Relaxed structures: Rh3NiGa2

In Rh3NiGa2, every Ni atom was replaced by Co, Cu, Pd or Pt. Each began in the structure of Rh3NiGa2, and the atoms and the lattice relaxed within its symmetry.

Rh3CoGa2 (P-3m1), spin-polarized, relaxed in PBEsol:
{"group": "P-3m1", "cell": {"a": 4.188, "c": 5.156}, "sites": [["Co", "1a", 0, 0, 0], ["Ga", "2d", "1/3", "2/3", 0.6811], ["Rh", "1b", 0, 0, 0.5], ["Rh", "2d", "1/3", "2/3", 0.171]]}

Rh3CoGa2 (P-3m1), spin-polarized, relaxed in HSE06:
{"group": "P-3m1", "cell": {"a": 4.227, "c": 5.182}, "sites": [["Co", "1a", 0, 0, 0], ["Ga", "2d", "1/3", "2/3", 0.6817], ["Rh", "1b", 0, 0, 0.5], ["Rh", "2d", "1/3", "2/3", 0.1762]]}

Rh3CuGa2 (P-3m1), relaxed in PBEsol:
{"group": "P-3m1", "cell": {"a": 4.191, "c": 5.154}, "sites": [["Cu", "1a", 0, 0, 0], ["Ga", "2d", "1/3", "2/3", 0.6837], ["Rh", "1b", 0, 0, 0.5], ["Rh", "2d", "1/3", "2/3", 0.1767]]}

Rh3CuGa2 (P-3m1), relaxed in HSE06:
{"group": "P-3m1", "cell": {"a": 4.203, "c": 5.174}, "sites": [["Cu", "1a", 0, 0, 0], ["Ga", "2d", "1/3", "2/3", 0.6852], ["Rh", "1b", 0, 0, 0.5], ["Rh", "2d", "1/3", "2/3", 0.1786]]}

Rh3PdGa2 (P-3m1), relaxed in PBEsol:
{"group": "P-3m1", "cell": {"a": 4.26, "c": 5.244}, "sites": [["Ga", "2d", "1/3", "2/3", 0.7016], ["Pd", "1a", 0, 0, 0], ["Rh", "1b", 0, 0, 0.5], ["Rh", "2d", "1/3", "2/3", 0.2056]]}

Rh3PdGa2 (P-3m1), relaxed in HSE06:
{"group": "P-3m1", "cell": {"a": 4.273, "c": 5.246}, "sites": [["Ga", "2d", "1/3", "2/3", 0.7016], ["Pd", "1a", 0, 0, 0], ["Rh", "1b", 0, 0, 0.5], ["Rh", "2d", "1/3", "2/3", 0.2059]]}

Rh3PtGa2 (P-3m1), unstable to distortion according to a learned potential, relaxed in PBEsol:
{"group": "P-3m1", "cell": {"a": 4.265, "c": 5.288}, "sites": [["Ga", "2d", "1/3", "2/3", 0.7041], ["Pt", "1a", 0, 0, 0], ["Rh", "1b", 0, 0, 0.5], ["Rh", "2d", "1/3", "2/3", 0.2125]]}

Rh3PtGa2 (P-3m1), unstable to distortion according to a learned potential, relaxed in HSE06:
{"group": "P-3m1", "cell": {"a": 4.275, "c": 5.288}, "sites": [["Ga", "2d", "1/3", "2/3", 0.7046], ["Pt", "1a", 0, 0, 0], ["Rh", "1b", 0, 0, 0.5], ["Rh", "2d", "1/3", "2/3", 0.2127]]}

Rh3PtGa2 (P-3m1), held on the lattice of Rh3NiGa2, relaxed in r2SCAN:
{"group": "P-3m1", "cell": {"a": 4.206, "c": 5.152}, "sites": [["Ga", "2d", "1/3", "2/3", 0.7037], ["Pt", "1a", 0, 0, 0], ["Rh", "1b", 0, 0, 0.5], ["Rh", "2d", "1/3", "2/3", 0.212]]}

Rh3PtGa2 (P-3m1), held on the lattice of Rh3NiGa2, relaxed in PBEsol:
{"group": "P-3m1", "cell": {"a": 4.185, "c": 5.127}, "sites": [["Ga", "2d", "1/3", "2/3", 0.7038], ["Pt", "1a", 0, 0, 0], ["Rh", "1b", 0, 0, 0.5], ["Rh", "2d", "1/3", "2/3", 0.2115]]}

Rh3PtGa2 (P-3m1), held on the lattice of Rh3NiGa2, relaxed in HSE06:
{"group": "P-3m1", "cell": {"a": 4.219, "c": 5.155}, "sites": [["Ga", "2d", "1/3", "2/3", 0.7045], ["Pt", "1a", 0, 0, 0], ["Rh", "1b", 0, 0, 0.5], ["Rh", "2d", "1/3", "2/3", 0.2119]]}
